Relaxed structures from a DFT study of the reaction Si-C + NH3 → Si-NH2 + H-C of one molecule with one Si-C bond in hydrogenated amorphous silicon carbonitride (SiCN:H) with 39% H (modelled as Si36N22C28H54)

They can include metastable forms, forms that only their symmetry keeps from distorting, and reference structures, such as a clean host or a free molecule. Many lattices were held, and may come from another functional. Learned potentials proposed many of the starting structures, and made any amorphous part.

A cell of the film with the gas or its products, at a minimum along the reaction's path (28 C, 57 H, 23 N and 36 Si atoms), relaxed in r2SCAN+rVV10:
144
Lattice="11.5693 0.2679 -0.4327 0.2692 11.4984 0.0281 -0.4302 0.0328 11.6362" pbc="T T T"
C 7.838 11.129 0.05
Si 8.781 1.045 0.249
H 8.24 3.463 0.221
N 4.925 3.048 0.33
C 5.339 6.958 0.278
H 0.353 3.519 0.511
H 0.503 5.405 0.635
H 3.528 9.796 0.634
C 0.147 2.472 0.716
H 11.369 8.523 0.652
C 7.98 2.656 0.927
Si 3.377 3.736 0.885
H 8.103 8.005 0.945
Si 3.631 6.849 1.013
H 4.748 10.88 1.014
Si 1.729 1.566 1.126
H 10.983 2.753 1.088
H 6.086 6.853 1.072
C 0.692 8.897 1.058
Si 0.313 10.723 1.128
C 5.015 0.316 1.176
N 8.985 7.612 1.276
C 10.132 0.348 1.49
Si 6.239 3.139 1.495
H 8.8 6.634 1.495
H 10.677 1.241 1.827
H 8.545 2.903 1.845
Si 6.943 11.087 1.752
N 1.747 11.478 1.78
H 6.398 4.573 1.872
C 3.324 5.255 1.901
C 2.866 2.463 2.209
H 9.207 8.082 2.154
H 4.02 8.974 2.243
H 11.53 6.92 2.333
C 3.427 8.071 2.429
Si 4.273 1.303 2.544
H 4.241 5.109 2.499
Si 1.611 8.487 2.639
N 6.242 9.834 2.788
N 7.753 0.423 2.902
N 5.681 2.27 2.915
H 6.836 9.05 3.061
Si 9.649 11.324 3.167
C 0.868 6.932 3.311
H 9.596 9.836 3.256
Si 2.075 5.521 3.365
Si 2.076 11.369 3.459
H 5.591 6.794 3.602
C 3.611 0.126 3.849
Si 2.047 2.695 3.847
N 1.1 4.146 3.849
N 1.419 9.813 3.756
Si 6.835 1.482 3.936
Si 4.256 7.358 3.978
N 1 1.299 4.077
H 7.246 3.657 4.247
Si 5.301 10.418 4.185
H 0.582 7.061 4.365
N 7.685 2.806 4.597
H 10.722 5.755 4.616
N 3.296 5.952 4.588
N 10.23 0.269 4.704
H 1.163 9.52 4.686
Si 11.337 1.62 4.841
N 10.46 3.122 4.854
H 5.406 4.452 4.918
C 5.871 0.417 5.105
C 4.707 8.837 5.11
Si -0.058 4.252 5.185
H 9.518 8.668 5.202
Si 4.122 1.101 5.408
C 3.186 2.811 5.383
Si 4.021 4.571 5.443
H 8.538 5.63 5.487
Si 8.919 3.169 5.732
H 3.829 9.133 5.704
H 5.472 8.497 5.826
H 8.312 9.79 5.856
H 6.474 0.256 6.007
C 9.304 9.354 6.029
H 0.767 8.561 6.249
H 1.496 10.188 6.172
Si 10.624 10.667 6.17
C 8.626 4.916 6.314
N 0.898 4.25 6.634
N 0.698 1.484 6.743
C 0.762 9.563 6.702
Si 1.865 2.815 6.819
H 1.458 5.097 6.759
N 3.776 0.324 6.898
H 7.687 4.946 6.88
H 9.26 8.761 6.949
H 9.427 5.263 6.977
H 4.471 10.895 6.958
N 8.496 2.141 7.124
N 4.026 4.977 7.122
H 7.536 2.486 7.271
H 4.131 5.952 7.386
H 5.461 2.943 7.92
H 7.139 11.048 7.906
C 10.597 11.536 7.858
H 2.857 8.683 8.246
Si 0.296 0.874 8.296
Si 4.278 3.767 8.331
Si 3.259 0.816 8.447
Si 8.776 0.959 8.362
C 2.778 2.652 8.431
Si 1.636 9.539 8.351
H 0.528 6.018 8.709
N 7.717 11.371 8.678
C 2.017 11.3 8.838
H 11.049 5.01 8.915
H 9.238 8.659 9.113
H 5.542 1.15 9.27
H 10.741 6.72 9.319
Si 10.873 10.383 9.382
N 0.151 2.201 9.475
H 4.606 4.443 9.602
C -0.048 5.702 9.583
N 0.588 8.917 9.616
C 4.635 0.738 9.72
H 6.627 9.312 9.806
C 9.374 9.4 9.916
H 5.133 11.177 9.944
Si 1.747 2.728 10.001
H 8.481 2.692 10.03
C 8.961 1.704 10.121
Si 7.748 10.266 10.057
Si 10.762 1.863 10.387
H 3.543 9.491 10.579
Si 1.875 11.297 10.668
H 9.612 8.823 10.816
C 0.012 11.32 11.033
N 1.964 4.103 11.067
Si 1.001 5.556 11.101
H 6.31 0.21 11.182
C 2.277 1.409 11.204
H 5.074 6.196 11.178
Si 1.331 8.55 11.18
C 2.724 9.756 11.257
Si 4.114 1.431 11.382
N 1.968 6.96 11.385
H 5.067 7.955 11.42

A cell of the film with the gas or its products, at a minimum along the reaction's path (28 C, 57 H, 23 N and 36 Si atoms), relaxed in r2SCAN+rVV10:
144
Lattice="11.5693 0.2679 -0.4327 0.2692 11.4984 0.0281 -0.4302 0.0328 11.6362" pbc="T T T"
C 7.854 11.127 0.033
Si 8.794 1.045 0.233
H 8.247 3.461 0.197
N 4.939 3.049 0.313
C 5.349 6.958 0.256
H 0.381 3.518 0.485
H 0.451 5.42 0.497
H 11.392 8.516 0.637
H 3.542 9.798 0.623
C 0.165 2.474 0.698
C 7.992 2.657 0.908
Si 3.391 3.733 0.867
Si 3.647 6.845 1.001
H 6.106 6.977 1.047
C 0.707 8.899 1.045
H 4.767 10.879 0.992
Si 1.745 1.563 1.109
H 11 2.767 1.067
Si 0.327 10.73 1.114
C 5.034 0.315 1.155
C 10.148 0.353 1.472
Si 6.252 3.134 1.479
H 8.623 7.459 1.682
Si 6.957 11.07 1.738
H 10.69 1.248 1.809
H 8.561 2.908 1.822
N 1.764 11.473 1.763
H 6.407 4.57 1.859
C 3.333 5.251 1.885
C 2.883 2.458 2.192
H 4.036 8.967 2.233
H 11.541 6.904 2.315
C 3.438 8.066 2.416
Si 4.29 1.294 2.525
H 4.249 5.102 2.485
H 7.855 6.385 2.643
N 8.298 7.304 2.636
Si 1.627 8.484 2.629
N 6.266 9.823 2.77
N 7.77 0.42 2.88
N 5.695 2.266 2.899
H 6.846 8.995 2.965
Si 9.663 11.312 3.146
H 9.136 7.231 3.213
H 9.62 9.827 3.214
C 0.877 6.926 3.292
Si 2.087 5.514 3.351
Si 2.096 11.363 3.443
H 5.588 6.766 3.587
N 1.431 9.81 3.741
C 3.631 0.114 3.829
Si 2.062 2.688 3.829
N 1.111 4.138 3.827
Si 6.851 1.473 3.914
Si 4.267 7.348 3.964
N 1.016 1.292 4.059
H 7.236 3.651 4.249
Si 5.331 10.399 4.158
H 0.588 7.053 4.346
N 7.696 2.802 4.578
H 10.738 5.746 4.603
N 3.298 5.946 4.577
N 10.246 0.26 4.688
H 1.151 9.525 4.667
Si 11.352 1.61 4.823
N 10.473 3.113 4.835
H 5.414 4.451 4.892
C 5.889 0.408 5.084
C 4.727 8.826 5.093
Si -0.044 4.24 5.165
H 9.493 8.702 5.157
Si 4.141 1.088 5.386
C 3.202 2.801 5.364
Si 4.031 4.564 5.424
H 8.545 5.631 5.472
Si 8.932 3.163 5.71
H 3.855 9.125 5.693
H 5.499 8.482 5.801
H 8.316 9.791 5.898
H 6.494 0.248 5.985
C 9.314 9.353 6.019
H 0.774 8.546 6.243
H 1.512 10.168 6.154
Si 10.637 10.662 6.154
C 8.637 4.911 6.294
N 0.913 4.237 6.611
N 0.714 1.474 6.724
H 1.468 5.085 6.74
C 0.774 9.552 6.689
Si 1.883 2.804 6.797
N 3.791 0.315 6.878
H 7.698 4.937 6.862
H 9.308 8.726 6.917
H 4.479 10.883 6.935
H 9.438 5.258 6.956
N 8.51 2.134 7.102
N 4.044 4.969 7.103
H 7.542 2.463 7.236
H 4.155 5.944 7.366
C 10.613 11.533 7.843
H 5.477 2.933 7.896
H 7.161 11.042 7.887
H 2.868 8.674 8.236
Si 0.313 0.869 8.279
Si 8.792 0.958 8.345
Si 4.296 3.758 8.31
Si 1.649 9.534 8.337
Si 3.277 0.809 8.427
C 2.794 2.645 8.41
H 0.729 6.104 8.639
H 11.238 5.038 8.695
N 7.737 11.366 8.66
C 2.033 11.294 8.822
H 10.848 6.722 9.139
H 9.255 8.651 9.104
H 5.558 1.146 9.251
C 0.09 5.73 9.444
Si 10.889 10.386 9.366
N 0.168 2.197 9.456
H 4.627 4.43 9.582
N 0.6 8.916 9.605
C 4.651 0.736 9.702
H 6.639 9.311 9.783
C 9.385 9.398 9.902
H 5.149 11.176 9.93
Si 1.765 2.723 9.981
H 8.496 2.691 10.011
Si 7.756 10.268 10.042
C 8.976 1.704 10.104
Si 10.777 1.865 10.369
H 3.558 9.491 10.569
Si 1.89 11.296 10.652
H 9.652 8.831 10.801
N 1.982 4.102 11.044
Si 1.031 5.561 11.029
C 0.027 11.32 11.017
H 6.327 0.212 11.168
C 2.294 1.408 11.186
H 5.117 6.136 11.235
Si 1.349 8.55 11.166
C 2.738 9.757 11.246
H 5.03 7.907 11.303
Si 4.131 1.43 11.364
N 1.984 6.96 11.372

A cell of the film with the gas or its products, at a minimum along the reaction's path (28 C, 57 H, 23 N and 36 Si atoms), relaxed in r2SCAN+rVV10:
144
Lattice="11.5693 0.2679 -0.4327 0.2692 11.4984 0.0281 -0.4302 0.0328 11.6362" pbc="T T T"
Si 4.577 1.359 -0.104
H 5.492 7.998 0.081
H 8.153 3.266 0.253
Si 8.738 0.866 0.357
C 5.353 6.974 0.443
N 4.929 3.007 0.49
H 0.32 3.443 0.55
C 7.963 10.777 0.509
H 0.424 5.399 0.601
H 8.676 9.949 0.59
H 11.358 8.462 0.701
C 0.12 2.406 0.809
H 3.517 9.783 0.783
C 7.928 2.489 1.002
Si 3.383 3.691 1.024
C 0.679 8.84 1.147
H 4.808 10.826 1.149
Si 1.721 1.526 1.243
H 10.971 2.723 1.193
Si 3.64 6.814 1.158
H 6.113 6.783 1.208
Si 0.296 10.669 1.232
C 5.056 0.27 1.324
C 10.127 0.299 1.608
Si 6.247 3.063 1.654
H 10.658 1.209 1.912
H 8.559 2.761 1.869
N 1.727 11.433 1.882
H 6.471 4.489 2.011
C 3.337 5.215 2.031
Si 6.938 11.044 2.035
C 2.863 2.413 2.333
H 3.997 8.944 2.384
H 11.504 6.866 2.474
H 4.249 5.07 2.637
C 3.405 8.039 2.566
Si 4.271 1.251 2.689
Si 1.584 8.445 2.747
N 6.206 9.793 3.019
N 7.771 0.395 3.137
N 5.678 2.22 3.091
H 6.798 9.004 3.283
H 9.594 9.794 3.341
Si 9.669 11.279 3.306
C 0.855 6.889 3.422
Si 2.074 5.485 3.475
Si 2.047 11.333 3.567
H 5.565 6.789 3.764
N 1.367 9.781 3.847
N 1.105 4.11 3.937
Si 2.046 2.658 3.964
C 3.84 11.583 4.018
Si 6.822 1.429 4.137
Si 4.222 7.338 4.129
N 0.99 1.272 4.183
Si 5.244 10.377 4.378
H 0.595 7.016 4.483
H 10.731 5.733 4.687
N 3.269 5.923 4.715
H 1.166 9.486 4.791
N 10.546 11.719 4.846
Si 11.334 1.607 4.949
N 7.643 2.716 4.892
N 10.448 3.103 4.894
H 6.95 3.471 4.926
H 10.262 8.54 5.045
H 5.387 4.452 5.08
C 5.823 0.36 5.254
Si -0.066 4.223 5.252
C 4.639 8.799 5.291
H 8.507 5.629 5.438
Si 4.1 1.074 5.549
C 3.176 2.788 5.51
Si 3.989 4.555 5.582
H 8.754 9.22 5.668
Si 8.961 3.205 5.866
C 9.805 9.046 5.904
H 3.763 9.079 5.893
H 5.412 8.454 5.997
Si 10.813 10.58 6.219
H 6.705 11.665 6.167
C 8.636 4.988 6.315
H 1.049 8.584 6.332
H 1.762 10.221 6.309
N 0.868 4.216 6.719
H 9.865 8.359 6.755
C 1.006 9.584 6.79
N 0.699 1.468 6.852
Si 1.855 2.799 6.938
H 7.707 5.02 6.898
H 1.396 5.078 6.868
H 9.432 5.424 6.931
N 3.8 0.321 7.06
H 4.559 10.925 7.144
N 3.968 4.989 7.252
N 8.932 2.399 7.427
H 7.682 8.823 7.389
H 3.965 5.972 7.5
C 10.672 11.438 7.909
H 6.595 0.29 8.1
H 5.44 3.011 8.05
H 9.332 3.087 8.074
N 7.785 11.354 8.156
Si 0.328 0.828 8.398
Si 8.861 0.921 8.356
Si 4.24 3.795 8.473
H 2.991 8.685 8.463
Si 1.754 9.528 8.488
Si 3.302 0.826 8.607
C 2.759 2.647 8.565
Si 7.769 9.674 8.596
H 0.833 6.095 8.777
H 5.795 8.441 8.942
C 2.066 11.291 8.983
H -0.21 4.72 9.183
H 10.893 6.646 9.198
H 9.592 8.266 9.37
N 6.304 9.197 9.388
Si 10.894 10.298 9.401
H 5.547 1.404 9.458
C 0.164 5.685 9.54
N 0.135 2.133 9.608
C 9.307 9.3 9.61
H 4.541 4.481 9.746
N 0.653 8.867 9.7
C 4.72 0.805 9.858
H 5.368 11.279 9.989
H 8.378 2.493 10.127
Si 1.736 2.679 10.141
C 8.909 1.53 10.199
H 6.27 9.069 10.392
Si 10.723 1.763 10.498
H 9.001 9.269 10.66
H 3.575 9.489 10.734
Si 1.874 11.258 10.802
C -0.015 11.226 11.12
N 1.964 4.054 11.209
Si 1.039 5.524 11.165
H 5.082 6.312 11.247
C 2.292 1.364 11.337
Si 1.359 8.509 11.287
H 6.868 10.647 11.298
C 2.736 9.728 11.399
N 1.996 6.92 11.512

A cell of the film after the reaction (28 C, 57 H, 23 N and 36 Si atoms), relaxed in r2SCAN+rVV10:
144
Lattice="11.5693 0.2679 -0.4327 0.2692 11.4984 0.0281 -0.4302 0.0328 11.6362" pbc="T T T"
Si 4.579 1.356 -0.105
H 5.522 8.037 0.171
H 8.157 3.267 0.254
Si 8.74 0.867 0.355
C 5.357 6.99 0.445
N 4.932 3.005 0.488
H 0.323 3.443 0.55
C 7.966 10.777 0.504
H 0.447 5.393 0.637
H 8.681 9.95 0.579
H 11.358 8.462 0.702
C 0.122 2.405 0.808
H 3.514 9.784 0.783
C 7.93 2.489 1.002
Si 3.387 3.69 1.022
C 0.679 8.84 1.146
H 4.811 10.824 1.146
Si 1.723 1.526 1.242
H 10.974 2.722 1.192
H 6.113 6.716 1.188
Si 3.642 6.817 1.154
Si 0.298 10.668 1.231
C 5.059 0.268 1.322
C 10.129 0.299 1.607
Si 6.25 3.062 1.653
H 10.661 1.209 1.911
H 8.561 2.76 1.87
N 1.729 11.432 1.88
H 6.472 4.488 2.011
C 3.341 5.216 2.027
Si 6.942 11.042 2.032
C 2.866 2.413 2.332
H 3.998 8.944 2.383
H 11.505 6.865 2.478
H 4.253 5.073 2.633
C 3.406 8.04 2.565
Si 4.274 1.249 2.687
Si 1.585 8.445 2.747
N 6.209 9.792 3.017
N 7.774 0.393 3.135
N 5.681 2.218 3.09
H 6.798 9.001 3.28
H 9.599 9.794 3.34
Si 9.671 11.279 3.304
C 0.858 6.889 3.423
Si 2.077 5.485 3.473
Si 2.049 11.333 3.565
H 5.567 6.79 3.76
N 1.367 9.781 3.846
N 1.109 4.11 3.936
Si 2.049 2.657 3.963
C 3.842 11.582 4.016
Si 6.825 1.427 4.135
Si 4.225 7.338 4.126
N 0.993 1.272 4.182
Si 5.247 10.376 4.376
H 0.602 7.017 4.485
H 10.736 5.735 4.688
N 3.273 5.922 4.712
H 1.164 9.487 4.789
N 10.547 11.721 4.846
Si 11.336 1.608 4.948
N 7.647 2.715 4.89
N 10.451 3.105 4.894
H 6.953 3.47 4.922
H 10.254 8.54 5.049
H 5.39 4.45 5.075
C 5.825 0.358 5.253
Si -0.062 4.224 5.252
C 4.641 8.798 5.288
H 8.507 5.63 5.436
Si 4.103 1.073 5.548
C 3.179 2.788 5.508
Si 3.992 4.553 5.579
H 8.749 9.232 5.666
Si 8.964 3.206 5.865
H 3.763 9.078 5.888
C 9.799 9.051 5.905
H 5.413 8.454 5.996
Si 10.812 10.582 6.219
H 6.707 11.663 6.166
C 8.638 4.989 6.313
H 1.045 8.582 6.332
H 1.76 10.218 6.306
N 0.872 4.219 6.72
H 9.852 8.366 6.759
C 1.003 9.582 6.789
N 0.7 1.47 6.851
Si 1.857 2.8 6.938
H 7.711 5.022 6.899
H 1.405 5.079 6.864
H 9.437 5.424 6.926
N 3.799 0.32 7.058
H 4.549 10.919 7.137
N 3.972 4.986 7.249
N 8.933 2.402 7.427
H 7.657 8.842 7.381
H 3.985 5.969 7.497
C 10.672 11.44 7.908
H 6.595 0.302 8.092
H 5.444 3.006 8.052
H 9.32 3.094 8.075
N 7.782 11.361 8.159
Si 0.329 0.829 8.397
Si 8.862 0.924 8.357
Si 4.244 3.792 8.471
H 2.99 8.684 8.461
Si 1.753 9.527 8.487
Si 3.304 0.825 8.606
C 2.762 2.646 8.564
Si 7.76 9.681 8.595
H 11.312 4.974 8.803
H 0.762 6.087 8.788
H 5.759 8.481 8.94
C 2.067 11.29 8.982
H 10.849 6.63 9.261
H 9.599 8.272 9.314
N 6.309 9.196 9.405
Si 10.893 10.298 9.399
H 5.55 1.397 9.458
N 0.138 2.133 9.608
C 0.122 5.676 9.575
C 9.306 9.295 9.593
H 4.545 4.48 9.744
N 0.652 8.866 9.698
C 4.72 0.802 9.857
H 5.367 11.275 9.99
H 8.381 2.496 10.128
Si 1.739 2.679 10.139
C 8.911 1.532 10.199
H 6.292 9.03 10.404
Si 10.726 1.763 10.497
H 9.008 9.221 10.644
H 3.577 9.487 10.735
Si 1.875 11.257 10.8
C -0.015 11.225 11.119
N 1.968 4.053 11.207
Si 1.037 5.52 11.179
H 5.068 6.396 11.194
C 2.293 1.362 11.336
Si 1.358 8.509 11.285
H 6.868 10.651 11.294
C 2.736 9.727 11.398
N 1.997 6.92 11.509

A cell of the film with the gas or its products, at a minimum along the reaction's path (28 C, 57 H, 23 N and 36 Si atoms), relaxed in r2SCAN+rVV10:
144
Lattice="11.2074 -0.1609 0 -0.1613 11.5685 -0.4409 -0.002 -0.445 11.0987" pbc="T T T"
C 5.539 8.262 -0.249
C 1.057 7.914 -0.129
Si 3.733 2.055 -0.022
H 0.124 8.44 0.13
N 3.327 3.739 0.225
N 8.116 6.735 0.21
N 6.535 10.871 0.235
C 5.627 2.303 0.343
Si 4.65 6.768 0.408
Si 7.441 5.17 0.557
H 6.278 0.216 0.743
N 5.697 5.37 0.699
H 10.066 10.569 0.708
H 1.599 7.674 0.779
N 9.06 10.481 0.821
Si 2.869 10.941 0.847
H 8.504 7.227 1.012
Si 5.801 9.562 1.008
Si 4.868 3.903 1.073
H 5.896 1.728 1.24
N 3.211 1.103 1.327
H 0.649 11.191 1.43
N 4.297 10.142 1.671
H 3.077 8.011 1.829
H 0.442 2.084 1.859
C 3.711 7.136 1.953
N 7.065 9.02 2.04
C 1.431 10.656 1.978
H 1.129 9.604 2.064
H 9.172 4.522 2.25
C 8.076 4.567 2.209
H 3.082 6.269 2.182
H 7.701 3.553 2.41
Si 8.575 9.785 2.369
H 0.634 4.611 2.492
H 6.898 8.178 2.588
H 10.451 10.787 2.628
H 9.504 8.659 2.68
C 4.282 3.53 2.777
H 4.358 7.332 2.806
Si 3.513 1.829 2.937
H 3.554 4.308 3.038
H 7.727 5.21 3.027
H 5.784 1.145 3.324
Si 0.515 2.411 3.309
Si 4.492 10.632 3.342
N 0.571 4.13 3.383
H 5.07 3.564 3.53
H 1.326 7.126 3.739
Si 1.629 11.305 3.731
C 4.829 0.87 3.792
H 9.451 1.99 3.86
H 5.829 7.355 3.869
N 8.501 10.752 3.922
C 2.032 1.644 4.098
N 10.335 1.57 4.15
H 3.918 6.011 4.158
Si 10.254 -0.156 4.341
N 5.843 9.991 4.305
N 3.006 10.424 4.257
H 7.211 1.822 4.686
H 9.498 5.683 4.808
C 1.381 6.722 4.761
N 0.263 11.05 4.836
H 5.203 4.604 4.923
Si 0.593 5.011 4.872
Si 5.775 8.369 4.959
Si 7.15 10.993 5.026
Si 3.196 6.697 5.226
H 8.227 8.124 5.315
H 9.57 4.026 5.426
H 0.804 7.413 5.391
C 10.052 5.01 5.476
Si 5.038 1.193 5.609
C 6.895 1.276 5.585
Si 2.258 2.45 5.841
C 4.07 8.289 5.78
N 1.585 4.063 5.941
C 7.362 7.869 5.944
Si 3.439 10.084 5.89
H 7.361 4.481 6.048
H 7.317 6.775 6.04
Si 4.933 4.295 6.344
C 4.07 2.566 6.434
H 9.944 5.377 6.502
H 9.556 1.826 6.555
N 4.715 -0.174 6.717
C 3.726 5.716 6.837
H 0.217 2.08 6.877
C 6.758 4.073 6.872
C 7.327 10.572 6.918
Si 0.775 -0.212 6.987
C 1.17 1.591 7.124
Si 7.272 2.268 7.118
C 2.095 10.336 7.158
H 1.651 9.348 7.316
Si 2.109 4.931 7.357
Si 4.228 7.416 7.403
H 10.172 9.635 7.427
C 9.021 1.789 7.511
H 1.16 6.055 7.585
Si 7.225 8.778 7.569
C 10.368 10.697 7.642
H 7.035 4.658 7.756
Si 5.888 -0.249 8.012
N 5.705 8.046 8.04
Si 8.872 0.043 8.222
H 9.558 2.407 8.24
Si 4.487 2.199 8.266
C 6.186 1.521 8.456
H 10.527 6.429 8.62
H 0.728 8.666 8.745
H 10.812 10.695 8.654
Si 1.614 2.184 8.815
N 2.053 3.89 8.766
N 3.296 8.036 8.783
Si 2.988 10.947 8.764
N 4.674 3.779 8.947
N 9.986 5.598 8.86
H 10.675 4.852 8.968
C 4.799 10.512 8.977
H 6.951 6.144 9.179
H 9.149 8.499 9.246
C 3.165 1.243 9.339
H 5.593 4.031 9.297
C 8.073 8.728 9.335
H 8.027 3.982 9.375
Si 4.833 8.703 9.37
H 3.308 6.534 9.651
Si 1.871 8.531 9.681
H 0.493 1.99 9.781
H 9.586 5.769 9.787
Si 3.32 4.245 9.901
C 8.402 0.369 10.059
Si 7.013 1.788 10.129
Si 7.218 7.235 10.146
H 5.181 -0.439 10.291
C 7.935 3.455 10.334
N 2.402 10.098 10.277
N 3.458 5.833 10.38
H 9.309 0.835 10.487
H 0.771 6.524 10.495
Si 8.029 10.302 10.527
H 8.982 3.211 10.587

A cell of the film with the gas or its products, at a minimum along the reaction's path (28 C, 57 H, 23 N and 36 Si atoms), relaxed in r2SCAN+rVV10:
144
Lattice="11.2074 -0.1609 0 -0.1613 11.5685 -0.4409 -0.002 -0.445 11.0987" pbc="T T T"
C 5.53 8.378 -0.294
C 0.988 7.955 -0.204
Si 3.81 2.153 -0.024
N 0.782 3.414 -0.005
N 8.147 6.857 0.102
H 0.055 8.46 0.085
N 3.468 3.869 0.164
N 6.509 10.976 0.202
H 0.022 2.838 0.334
C 5.693 2.405 0.351
Si 4.687 6.881 0.402
Si 7.495 5.294 0.466
H 10.027 10.53 0.635
H 6.255 0.323 0.707
H 1.361 3.763 0.749
N 5.758 5.495 0.695
H 1.53 7.655 0.688
N 9.018 10.522 0.758
Si 2.83 11.048 0.804
H 8.596 7.338 0.877
Si 5.766 9.667 0.969
Si 4.951 4.017 1.068
H 5.998 1.832 1.236
N 3.213 1.209 1.288
H 0.606 11.293 1.374
N 4.254 10.24 1.625
H 3.035 8.078 1.733
H 0.218 2.067 1.949
C 3.694 7.231 1.919
C 1.388 10.755 1.919
H 9.284 4.57 2.038
N 7.006 9.101 2.013
H 1.098 9.698 1.984
C 8.194 4.671 2.083
H 3.078 6.35 2.127
H 7.787 3.678 2.322
Si 8.518 9.853 2.319
H 10.377 10.951 2.538
H 0.156 4.696 2.579
H 6.827 8.263 2.561
H 9.469 8.746 2.63
C 4.289 3.625 2.749
H 4.276 7.468 2.805
Si 3.481 1.93 2.893
H 7.939 5.339 2.914
H 3.567 4.418 2.985
H 5.73 1.227 3.301
Si 4.433 10.72 3.305
Si 0.409 2.478 3.351
N 0.471 4.203 3.41
H 5.042 3.646 3.539
H 1.233 7.207 3.733
C 4.772 0.956 3.764
H 5.749 7.434 3.845
N 8.435 10.81 3.877
C 1.986 1.742 4.019
H 9.366 2.082 4.005
Si 1.734 -0.191 4.113
H 3.796 6.097 4.146
N 10.254 1.633 4.231
N 2.949 10.51 4.218
Si 10.187 -0.102 4.299
N 5.772 10.073 4.272
H 7.135 1.914 4.652
N 0.203 11.041 4.74
C 1.28 6.817 4.761
H 5.065 4.722 4.93
Si 0.523 5.097 4.901
H 9.38 5.69 4.907
Si 5.692 8.452 4.93
Si 7.083 11.072 4.982
Si 3.094 6.784 5.227
H 8.143 8.197 5.27
H 0.699 7.512 5.381
C 6.831 1.357 5.549
Si 4.973 1.277 5.58
C 10.01 5.111 5.595
Si 2.223 2.545 5.749
H 9.552 4.124 5.722
C 3.99 8.376 5.756
N 1.545 4.154 5.933
H 7.258 4.518 5.921
C 7.282 7.955 5.91
Si 3.368 10.176 5.861
H 7.226 6.862 6.015
H 0.122 1.92 6.124
C 3.995 2.647 6.402
Si 4.84 4.391 6.356
H 9.482 1.92 6.519
H 9.991 5.617 6.566
N 4.641 -0.082 6.689
C 0.983 1.629 6.742
C 6.693 4.156 6.791
C 3.62 5.816 6.848
Si 0.698 -0.17 6.894
C 7.249 10.669 6.875
Si 7.192 2.351 7.082
C 2.028 10.445 7.133
H 1.592 9.458 7.318
H 10.073 9.701 7.314
Si 2.018 4.988 7.392
Si 4.15 7.517 7.388
C 8.946 1.877 7.472
Si 7.153 8.883 7.522
H 0.805 2.219 7.622
H 7.007 4.781 7.635
H 1.012 6.068 7.618
C 10.29 10.754 7.553
Si 5.812 -0.152 7.983
N 5.633 8.162 8.005
Si 8.812 0.124 8.161
Si 4.364 2.29 8.238
H 9.496 2.48 8.202
C 6.095 1.617 8.431
H 10.736 10.718 8.562
H 0.661 8.787 8.72
N 4.676 3.91 8.818
N 2.048 3.983 8.825
N 3.234 8.144 8.769
Si 2.889 11.084 8.76
C 4.713 10.631 8.956
H 6.92 6.266 9.109
H 0.252 1.78 9.156
H 5.614 4.082 9.168
H 9.107 8.616 9.157
H 7.933 4.099 9.259
Si 4.773 8.816 9.343
C 8.032 8.842 9.262
C 3.057 1.385 9.4
Si 1.459 2.506 9.592
H 3.312 6.683 9.663
Si 1.8 8.63 9.653
Si 3.399 4.394 9.85
C 8.371 0.46 10.003
Si 7.003 1.888 10.072
Si 7.207 7.352 10.083
C 7.921 3.572 10.222
H 5.13 -0.332 10.268
N 2.323 10.2 10.253
H 9.29 0.922 10.409
H 8.989 3.358 10.403
N 3.51 5.96 10.36
H 0.699 6.593 10.363
Si 7.991 10.392 10.473
